Relaxed surfaces of Ca2LaSrLuNb2Fe2As2SN6 (I4mm)

Miller indices refer to the conventional cell with roughly a = 4.0 Å, c = 37.0 Å. A slab's termination, or an adsorbate's site, needn't be the most stable one. Unless it was free, the lattice is the bulk crystal's, which may come from another functional.

A (001) slab (4 As, 4 Ca, 4 Fe, 2 La, 2 Lu, 12 N, 4 Nb, 2 S and 2 Sr atoms), relaxed in r2SCAN with the first 16 atoms held:
36
Lattice="5.6575 0 0 0 5.6882 0 0 0 31.4581" pbc="T T F"
Nb 0 0 12.306
Nb 2.829 2.844 12.306
N 1.414 1.422 12.625
N 4.243 1.422 12.625
N 1.414 4.266 12.625
N 4.243 4.266 12.625
Ca 2.829 0 14.13
Ca 0 2.844 14.13
As 0 0 15.676
As 2.829 2.844 15.676
Fe 1.414 1.422 17.067
Fe 4.243 1.422 17.067
Fe 1.414 4.266 17.067
Fe 4.243 4.266 17.067
As 2.829 0 18.441
As 0 2.844 18.441
S 2.829 0 7.792
S 0 2.844 7.792
Ca 0 0 7.992
Ca 2.829 2.844 7.992
N 0 0 10.37
N 2.829 2.844 10.37
La 2.829 0 10.716
La 0 2.844 10.716
Lu 0 0 20.102
Lu 2.829 2.844 20.102
N 1.414 1.422 21.251
N 4.243 1.422 21.251
N 1.414 4.266 21.251
N 4.243 4.266 21.251
Nb 2.829 0 21.765
Nb 0 2.844 21.765
Sr 0 0 23.598
N 2.829 0 23.629
N 0 2.844 23.629
Sr 2.829 2.844 23.598
